Relaxed structures from a DFT study of the etch step (*Si)2(*SiH)Si(OH) + HF(g) + HF(g) → (*Si)2(*SiH)SiF + HF(g) + H2O(g) (HF replacing OH, with a second HF as the proton's relay) on Si(100)-(2×1), with one OH and one H on each dimer, and every OH on the same side of the row

They can include metastable forms and reference structures, such as a clean host or a free molecule. Learned potentials proposed many of the starting structures, and made any amorphous part.

A slab (F2H26O4Si56), relaxed in r2SCAN+rVV10 with the first 32 atoms held:
88
Lattice="10.8715 0 0 0 10.8715 0 0 0 27.5" pbc="T T F"
H 0.806 0.806 6.005
H 6.239 0.804 6
H 1.912 1.912 6.005
H 7.35 1.914 6
H 3.524 3.524 6.005
H 8.957 3.522 6
H 4.63 4.63 6.005
H 10.068 4.632 6
H 0.804 6.239 6
H 6.242 6.242 6.005
H 7.348 7.348 6.005
H 1.914 7.35 6
H 3.522 8.957 6
H 8.959 8.959 6.005
H 4.632 10.068 6
H 10.066 10.066 6.005
Si 0 0 6.928
Si 5.436 0 6.928
Si 2.718 2.718 6.928
Si 8.154 2.718 6.928
Si 0 5.436 6.928
Si 5.436 5.436 6.928
Si 2.718 8.154 6.928
Si 8.154 8.154 6.928
Si 4.077 1.359 8.287
Si 9.513 1.359 8.287
Si 1.359 4.077 8.287
Si 6.795 4.077 8.287
Si 4.077 6.795 8.287
Si 9.513 6.795 8.287
Si 1.359 9.513 8.287
Si 6.795 9.513 8.287
Si 8.129 0.021 9.644
Si 5.449 2.688 9.644
Si 10.851 2.743 9.645
Si 8.187 5.418 9.64
Si 2.693 5.457 9.644
Si 0.014 8.125 9.643
Si 5.414 8.179 9.643
Si 2.743 10.862 9.644
Si 1.368 1.375 10.93
Si 4.057 4.059 10.923
Si 6.813 6.807 10.911
Si 9.5 9.5 10.921
Si 6.787 1.353 11.08
Si 9.522 4.085 11.083
Si 1.348 6.785 11.079
Si 4.083 9.527 11.076
Si 5.481 5.393 12.182
Si 0.03 10.837 12.204
Si 2.697 2.736 12.298
Si 8.141 8.161 12.277
Si 2.712 8.162 12.443
Si 5.437 0.001 12.502
Si 8.16 2.712 12.454
Si 0.005 5.432 12.511
Si 9.598 1.259 13.637
Si 4.176 6.707 13.589
Si 6.741 4.134 13.718
Si 9.445 6.872 13.743
Si 1.298 9.571 13.727
Si 4.002 1.431 13.75
Si 1.397 4.011 13.839
Si 6.852 9.451 13.796
Si 4.948 3.227 14.945
Si 3.284 4.979 14.894
Si 7.655 5.928 14.939
Si 5.897 7.589 14.914
Si 2.212 0.492 14.954
Si 0.438 2.141 14.98
Si 10.373 8.665 14.951
Si 8.683 10.405 14.955
H 7.992 5.561 16.347
H 10.754 8.299 16.348
H 2.576 0.104 16.35
H 5.308 2.899 16.356
O 3.023 5.656 16.438
O 5.175 7.777 16.421
O 8.292 0.063 16.474
O 10.594 2.303 16.459
H 3.651 6.368 16.654
H 8.873 0.763 16.802
H 5.692 8.193 17.118
H 0.234 2.635 17.223
H 1.789 5.711 17.152
F 0.932 5.668 17.656
H 0.963 4.301 18.264
F 1.027 3.373 18.507

A slab (F2H26O4Si56), relaxed in r2SCAN+rVV10 with the first 32 atoms held:
88
Lattice="10.8715 0 0 0 10.8715 0 0 0 27.5" pbc="T T F"
H 0.806 0.806 6.005
H 6.239 0.804 6
H 1.912 1.912 6.005
H 7.35 1.914 6
H 3.524 3.524 6.005
H 8.957 3.522 6
H 4.63 4.63 6.005
H 10.068 4.632 6
H 0.804 6.239 6
H 6.242 6.242 6.005
H 7.348 7.348 6.005
H 1.914 7.35 6
H 3.522 8.957 6
H 8.959 8.959 6.005
H 4.632 10.068 6
H 10.066 10.066 6.005
Si 0 0 6.928
Si 5.436 0 6.928
Si 2.718 2.718 6.928
Si 8.154 2.718 6.928
Si 0 5.436 6.928
Si 5.436 5.436 6.928
Si 2.718 8.154 6.928
Si 8.154 8.154 6.928
Si 4.077 1.359 8.287
Si 9.513 1.359 8.287
Si 1.359 4.077 8.287
Si 6.795 4.077 8.287
Si 4.077 6.795 8.287
Si 9.513 6.795 8.287
Si 1.359 9.513 8.287
Si 6.795 9.513 8.287
Si 8.132 0.021 9.643
Si 5.454 2.689 9.643
Si 10.851 2.743 9.645
Si 8.185 5.416 9.642
Si 2.692 5.457 9.643
Si 0.013 8.129 9.645
Si 5.414 8.177 9.641
Si 2.74 10.86 9.645
Si 1.362 1.371 10.93
Si 4.062 4.062 10.917
Si 6.809 6.806 10.913
Si 9.5 9.506 10.929
Si 6.796 1.355 11.079
Si 9.526 4.086 11.084
Si 1.344 6.783 11.078
Si 4.08 9.52 11.073
Si 5.471 5.401 12.19
Si 0.019 10.85 12.225
Si 2.704 2.731 12.28
Si 8.147 8.153 12.273
Si 2.706 8.156 12.445
Si 8.17 2.714 12.461
Si 0.002 5.435 12.514
Si 5.443 10.865 12.484
Si 4.165 6.712 13.613
Si 9.596 1.273 13.684
Si 4.011 1.418 13.724
Si 6.748 4.141 13.709
Si 1.293 9.566 13.728
Si 1.41 4.009 13.814
Si 9.441 6.87 13.754
Si 6.851 9.445 13.777
Si 2.23 0.482 14.936
Si 4.964 3.204 14.918
Si 3.3 4.943 14.881
Si 7.643 5.934 14.944
Si 5.895 7.599 14.917
Si 0.483 2.155 14.977
Si 10.367 8.667 14.955
Si 8.667 10.391 14.956
F 10.686 5.499 16.17
H 2.599 0.108 16.336
H 5.312 2.879 16.334
H 7.941 5.566 16.358
O 5.201 7.819 16.432
H 10.742 8.333 16.36
O 10.767 2.368 16.516
O 3.043 5.509 16.477
O 8.222 10.864 16.485
H 3.6 6.256 16.745
H 8.796 0.657 16.884
H 0.287 5.114 16.892
H 0.454 2.863 17.129
H 5.727 8.283 17.091
H 2.151 4.895 17.35
F 1.393 4.438 17.838

A slab (F2H26O4Si56), relaxed in r2SCAN+rVV10 with the first 32 atoms held:
88
Lattice="10.8715 0 0 0 10.8715 0 0 0 27.5" pbc="T T F"
H 0.806 0.806 6.005
H 6.239 0.804 6
H 1.912 1.912 6.005
H 7.35 1.914 6
H 3.524 3.524 6.005
H 8.957 3.522 6
H 4.63 4.63 6.005
H 10.068 4.632 6
H 0.804 6.239 6
H 6.242 6.242 6.005
H 7.348 7.348 6.005
H 1.914 7.35 6
H 3.522 8.957 6
H 8.959 8.959 6.005
H 4.632 10.068 6
H 10.066 10.066 6.005
Si 0 0 6.928
Si 5.436 0 6.928
Si 2.718 2.718 6.928
Si 8.154 2.718 6.928
Si 0 5.436 6.928
Si 5.436 5.436 6.928
Si 2.718 8.154 6.928
Si 8.154 8.154 6.928
Si 4.077 1.359 8.287
Si 9.513 1.359 8.287
Si 1.359 4.077 8.287
Si 6.795 4.077 8.287
Si 4.077 6.795 8.287
Si 9.513 6.795 8.287
Si 1.359 9.513 8.287
Si 6.795 9.513 8.287
Si 8.129 0.023 9.644
Si 5.454 2.697 9.644
Si 10.848 2.742 9.643
Si 8.176 5.416 9.643
Si 2.696 5.458 9.644
Si 0.022 8.128 9.642
Si 5.414 8.177 9.645
Si 2.741 10.851 9.642
Si 1.361 1.361 10.918
Si 4.072 4.075 10.926
Si 6.796 6.797 10.923
Si 9.51 9.506 10.917
Si 6.789 1.36 11.078
Si 9.512 4.08 11.079
Si 1.359 6.793 11.081
Si 4.079 9.517 11.08
Si 2.72 2.71 12.25
Si 5.449 5.424 12.239
Si 8.163 8.145 12.248
Si 0.012 10.855 12.223
Si 5.436 0.001 12.485
Si 8.152 2.717 12.469
Si 0.008 5.429 12.482
Si 2.723 8.153 12.474
Si 9.593 1.284 13.685
Si 4.003 1.426 13.74
Si 1.421 3.991 13.739
Si 6.732 4.142 13.734
Si 4.164 6.729 13.711
Si 9.447 6.847 13.734
Si 6.866 9.438 13.73
Si 1.303 9.587 13.723
Si 3.236 4.934 14.915
Si 10.354 8.673 14.901
Si 8.649 10.395 14.933
Si 2.206 0.506 14.957
Si 0.477 2.198 14.965
Si 4.938 3.219 14.952
Si 7.657 5.933 14.953
Si 5.942 7.643 14.959
H 10.707 8.316 16.327
H 2.573 0.128 16.352
H 5.294 2.866 16.357
H 8.025 5.563 16.351
O 10.828 2.527 16.496
O 2.748 5.395 16.47
O 5.412 8.015 16.484
O 8.167 10.804 16.47
H 1.433 8.17 16.617
H 1.282 5.271 16.732
H 2.962 6.311 16.715
H 10.862 3.464 16.76
F 0.309 5.201 16.822
F 2.35 8.079 16.798
H 8.711 0.588 16.92
H 5.943 8.63 16.998

A slab (F2H26O4Si56), relaxed in r2SCAN+rVV10 with the first 32 atoms held:
88
Lattice="10.8715 0 0 0 10.8715 0 0 0 27.5" pbc="T T F"
H 0.806 0.806 6.005
H 6.239 0.804 6
H 1.912 1.912 6.005
H 7.35 1.914 6
H 3.524 3.524 6.005
H 8.957 3.522 6
H 4.63 4.63 6.005
H 10.068 4.632 6
H 0.804 6.239 6
H 6.242 6.242 6.005
H 7.348 7.348 6.005
H 1.914 7.35 6
H 3.522 8.957 6
H 8.959 8.959 6.005
H 4.632 10.068 6
H 10.066 10.066 6.005
Si 0 0 6.928
Si 5.436 0 6.928
Si 2.718 2.718 6.928
Si 8.154 2.718 6.928
Si 0 5.436 6.928
Si 5.436 5.436 6.928
Si 2.718 8.154 6.928
Si 8.154 8.154 6.928
Si 4.077 1.359 8.287
Si 9.513 1.359 8.287
Si 1.359 4.077 8.287
Si 6.795 4.077 8.287
Si 4.077 6.795 8.287
Si 9.513 6.795 8.287
Si 1.359 9.513 8.287
Si 6.795 9.513 8.287
Si 8.131 0.022 9.644
Si 5.454 2.693 9.644
Si 10.849 2.742 9.644
Si 8.179 5.416 9.642
Si 2.695 5.457 9.643
Si 0.018 8.129 9.644
Si 5.413 8.178 9.643
Si 2.741 10.854 9.642
Si 1.36 1.362 10.922
Si 4.068 4.07 10.924
Si 6.8 6.8 10.919
Si 9.506 9.507 10.923
Si 6.793 1.357 11.08
Si 9.515 4.081 11.079
Si 1.356 6.791 11.078
Si 4.081 9.52 11.078
Si 5.458 5.415 12.222
Si 0.016 10.851 12.227
Si 2.714 2.713 12.259
Si 8.153 8.151 12.258
Si 8.159 2.715 12.469
Si 0.003 5.434 12.487
Si 2.717 8.158 12.462
Si 5.442 10.869 12.488
Si 9.591 1.273 13.688
Si 4.009 1.424 13.736
Si 6.738 4.141 13.727
Si 4.167 6.729 13.673
Si 9.448 6.865 13.736
Si 1.297 9.576 13.729
Si 1.408 3.992 13.758
Si 6.863 9.441 13.757
Si 2.221 0.494 14.948
Si 4.943 3.22 14.94
Si 3.247 4.94 14.877
Si 7.659 5.933 14.946
Si 10.374 8.66 14.945
Si 0.474 2.171 14.971
Si 5.926 7.623 14.95
Si 8.666 10.382 14.952
H 2.586 0.119 16.347
H 8.016 5.561 16.347
H 10.745 8.294 16.345
H 5.279 2.89 16.357
O 2.775 5.421 16.446
O 10.749 2.457 16.487
O 5.313 7.922 16.468
O 8.192 10.826 16.479
H 8.748 0.613 16.912
H 3.452 5.874 16.971
H 0.499 2.841 17.126
H 5.869 8.406 17.086
H 2.209 4.429 17.277
F 1.919 3.697 17.903
H 3.354 4.165 18.807
F 4.097 4.724 18.909

A slab (FH23O3Si56), relaxed in r2SCAN+rVV10 with the first 32 atoms held:
83
Lattice="10.8715 0 0 0 10.8715 0 0 0 27.5" pbc="T T F"
H 0.806 0.806 6.005
H 6.239 0.804 6
H 1.912 1.912 6.005
H 7.35 1.914 6
H 3.524 3.524 6.005
H 8.957 3.522 6
H 4.63 4.63 6.005
H 10.068 4.632 6
H 0.804 6.239 6
H 6.242 6.242 6.005
H 7.348 7.348 6.005
H 1.914 7.35 6
H 3.522 8.957 6
H 8.959 8.959 6.005
H 4.632 10.068 6
H 10.066 10.066 6.005
Si 0 0 6.928
Si 5.436 0 6.928
Si 2.718 2.718 6.928
Si 8.154 2.718 6.928
Si 0 5.436 6.928
Si 5.436 5.436 6.928
Si 2.718 8.154 6.928
Si 8.154 8.154 6.928
Si 4.077 1.359 8.287
Si 9.513 1.359 8.287
Si 1.359 4.077 8.287
Si 6.795 4.077 8.287
Si 4.077 6.795 8.287
Si 9.513 6.795 8.287
Si 1.359 9.513 8.287
Si 6.795 9.513 8.287
Si 8.131 0.023 9.642
Si 5.455 2.701 9.645
Si 10.849 2.741 9.643
Si 8.173 5.414 9.643
Si 2.696 5.458 9.645
Si 0.026 8.13 9.641
Si 5.413 8.175 9.643
Si 2.739 10.848 9.643
Si 1.357 1.358 10.92
Si 4.075 4.082 10.931
Si 6.789 6.791 10.924
Si 9.515 9.511 10.914
Si 6.795 1.363 11.076
Si 9.512 4.079 11.078
Si 1.363 6.794 11.082
Si 4.075 9.51 11.079
Si 2.725 2.704 12.241
Si 8.171 8.138 12.228
Si 0.007 10.859 12.238
Si 5.437 5.435 12.26
Si 8.156 2.719 12.476
Si 0.003 5.433 12.476
Si 2.724 8.148 12.485
Si 5.44 10.869 12.467
Si 9.58 1.278 13.715
Si 4.014 1.417 13.726
Si 1.422 3.992 13.72
Si 6.736 4.148 13.736
Si 9.449 6.86 13.729
Si 6.873 9.43 13.691
Si 1.293 9.577 13.728
Si 4.153 6.734 13.759
Si 2.221 0.496 14.939
Si 0.494 2.193 14.943
Si 4.95 3.202 14.941
Si 3.233 4.899 14.921
Si 7.657 5.944 14.95
Si 10.368 8.659 14.938
Si 8.642 10.357 14.932
Si 5.954 7.671 14.963
H 2.583 0.133 16.343
H 5.297 2.843 16.348
H 8.035 5.575 16.347
H 10.729 8.301 16.343
F 2.784 5.24 16.439
O 10.811 2.546 16.474
O 5.501 8.143 16.484
O 8.083 10.724 16.458
H 6.064 8.803 16.901
H 8.627 0.453 16.976
H 0.522 3.065 17.036
